Relaxed structures: P42/mcm AgTaF6(001) on Pca21 ZrO2(100)

2 cells of AgTaF6(001) on 2 of ZrO2(100), with [100] along [001]; the film is strained by +2.7% and +2.3% in the plane and −2.7% along its normal. The learned potential PET-MAD placed the film on the substrate, for up to three pairs of terminations. DFT then relaxed up to 6 Å on each side of the interface, with the rest of the substrate held and the rest of the film rigid, and the same atoms of each slab alone.

The interface (8 Ag, 48 F, 56 O, 8 Ta and 28 Zr atoms), relaxed in r2SCAN+rVV10:
148
Lattice="0 5.0854 0 -10.1283 0 0 0 0 48" pbc="T T F"
O -10.102 3.837 6.528
O -5.038 3.837 6.528
O -7.619 1.144 6.711
O -2.555 1.144 6.711
Zr -8.912 2.555 7.478
Zr -3.848 2.555 7.478
Zr -6.298 5.036 7.634
Zr -1.234 5.036 7.634
O -7.389 3.485 8.333
O -2.325 3.485 8.333
O -10.031 1.267 8.589
O -4.967 1.267 8.589
O -10.017 3.8 9.127
O -4.953 3.8 9.127
O -7.363 0.863 9.456
O -2.299 0.863 9.456
Zr -6.277 2.543 10.075
Zr -1.213 2.543 10.075
Zr -8.939 5.065 10.362
Zr -3.875 5.065 10.362
O -7.923 3.311 10.958
O -2.859 3.311 10.958
O -5.242 1.264 11.376
O -0.178 1.264 11.376
O -5.248 3.803 11.698
O -0.184 3.803 11.698
O -7.954 0.709 12.169
O -2.889 0.709 12.169
Zr -8.949 2.551 12.705
Zr -3.885 2.551 12.705
Zr -6.244 0.008 13.029
Zr -1.179 0.008 13.029
O -7.239 3.252 13.565
O -2.175 3.252 13.565
O -9.934 1.272 14.092
O -4.869 1.272 14.092
O -9.934 3.814 14.277
O -4.869 3.814 14.277
O -7.239 0.709 14.805
O -2.175 0.709 14.805
Zr -6.244 2.551 15.341
Zr -1.179 2.551 15.341
Zr -8.949 0.008 15.665
Zr -3.885 0.008 15.665
O -7.954 3.252 16.201
O -2.889 3.252 16.201
O -5.259 1.272 16.728
O -0.195 1.272 16.728
O -5.259 3.814 16.913
O -0.195 3.814 16.913
O -7.954 0.709 17.44
O -2.889 0.709 17.44
Zr -8.949 2.551 17.977
Zr -3.885 2.551 17.977
Zr -6.244 0.008 18.301
Zr -1.179 0.008 18.301
O -7.239 3.252 18.837
O -2.175 3.252 18.837
O -9.934 1.271 19.352
O -4.87 1.274 19.362
O -9.947 3.817 19.56
O -4.882 3.818 19.566
O -7.236 0.717 20.075
O -2.175 0.714 20.073
Zr -6.243 2.544 20.63
Zr -1.184 2.542 20.623
Zr -8.95 0.011 20.922
Zr -3.887 0.012 20.933
O -7.964 3.26 21.433
O -2.89 3.266 21.451
O -5.237 1.275 22.006
O -0.16 1.277 21.981
O -5.213 3.835 22.236
O -0.17 3.83 22.221
O -7.898 0.754 22.691
O -2.832 0.773 22.685
Zr -8.915 2.536 23.246
Zr -3.803 2.542 23.292
Zr -6.259 5.074 23.546
Zr -1.224 5.034 23.565
O -7.216 3.29 23.943
O -2.19 3.357 24.025
O -9.929 1.195 24.641
O -4.887 1.217 24.716
F -9.722 3.892 24.802
F -4.701 3.924 24.809
F -7.546 0.456 25.315
F -2.439 0.71 25.263
Ag -6.79 2.748 26.04
Ta -9.371 0.45 26.349
Ta -4.093 0.401 26.367
F -3.244 3.828 26.791
F -0.731 4.594 26.98
F -0.211 1.909 27.057
F -8.505 3.937 27.062
F -5.605 4.62 27.144
F -5.004 1.896 27.195
F -8.116 1.213 27.608
F -2.89 1.02 27.701
Ag -1.847 3.038 28.627
Ag -6.995 2.992 28.879
F -0.627 1.094 29.627
F -8.878 4.273 29.648
F -3.852 4.275 29.622
F -5.751 1.091 29.659
Ta -9.805 0.174 30.987
Ta -4.74 0.174 30.987
F -8.457 1.526 30.988
F -3.393 1.526 30.988
F -6.087 3.907 30.986
F -1.023 3.907 30.986
F -5.72 1.153 32.304
F -0.655 1.153 32.304
F -8.823 4.283 32.305
F -3.759 4.283 32.305
Ag -7.271 2.718 33.245
Ag -2.207 2.718 33.245
F -8.839 1.141 34.171
F -3.775 1.141 34.171
F -5.703 4.298 34.165
F -0.639 4.298 34.165
Ta -9.805 0.175 35.498
Ta -4.74 0.175 35.498
F -6.097 1.536 35.497
F -1.033 1.536 35.497
F -8.448 3.9 35.498
F -3.384 3.9 35.498
F -8.846 1.132 36.837
F -3.782 1.132 36.837
F -5.705 4.297 36.827
F -0.641 4.297 36.827
Ag -2.192 2.699 37.676
Ag -7.254 2.7 37.757
F -5.837 0.994 38.748
F -8.706 4.396 38.731
F -0.598 1.336 38.839
F -3.814 4.055 38.827
F -3.486 1.316 39.886
F -8.357 1.679 39.944
F -6.175 3.708 39.948
F -0.922 4.075 39.886
Ta -9.633 0.302 40.056
Ta -4.896 5.083 40.058
Ag -2.194 2.687 41.271
F -5.703 0.945 41.445
F -8.815 4.433 41.432
F -0.525 1.182 41.462
F -3.864 4.199 41.452

The strained slab of P42/mcm AgTaF6(001) alone (8 Ag, 48 F and 8 Ta atoms), relaxed in r2SCAN+rVV10:
64
Lattice="0 5.0854 0 -10.1283 0 0 0 0 30.24" pbc="T T F"
F -3.688 0.816 6.934
F -8.958 1.101 6.91
F -5.67 4.234 6.929
F -0.812 4.518 6.943
Ag -7.303 2.654 7.118
Ta -10.03 0.295 8.316
Ta -4.579 5.039 8.321
F -1.07 1.765 8.448
F -3.41 3.568 8.439
F -5.878 1.378 8.489
F -8.724 3.961 8.469
F -8.85 1.246 9.521
F -5.745 4.092 9.542
F -3.565 0.866 9.635
F -0.896 4.466 9.645
Ag -2.24 2.669 10.612
Ag -7.304 2.667 10.661
F -5.695 1.075 11.494
F -8.888 4.282 11.496
F -0.645 1.152 11.563
F -3.809 4.203 11.567
Ta -9.826 0.135 12.863
Ta -4.762 0.135 12.863
F -8.479 1.487 12.864
F -3.415 1.487 12.864
F -6.109 3.869 12.862
F -1.045 3.869 12.862
F -5.741 1.114 14.181
F -0.677 1.114 14.181
F -8.845 4.244 14.181
F -3.781 4.244 14.181
Ag -7.292 2.679 15.121
Ag -2.228 2.679 15.121
F -8.86 1.102 16.047
F -3.796 1.102 16.047
F -5.724 4.259 16.041
F -0.66 4.259 16.041
Ta -9.826 0.136 17.374
Ta -4.762 0.136 17.374
F -6.118 1.497 17.373
F -1.054 1.497 17.373
F -8.469 3.861 17.374
F -3.405 3.861 17.374
F -8.868 1.093 18.713
F -3.804 1.093 18.713
F -5.727 4.258 18.703
F -0.663 4.258 18.703
Ag -7.275 2.661 19.633
Ag -2.213 2.66 19.552
F -5.859 0.955 20.623
F -8.728 4.357 20.607
F -0.619 1.297 20.715
F -3.835 4.016 20.703
F -3.507 1.277 21.762
F -8.378 1.64 21.82
F -6.196 3.669 21.824
F -0.943 4.037 21.762
Ta -9.655 0.263 21.932
Ta -4.917 5.045 21.934
Ag -2.215 2.648 23.147
F -5.724 0.906 23.321
F -0.546 1.143 23.337
F -3.886 4.16 23.327
F -8.837 4.394 23.308
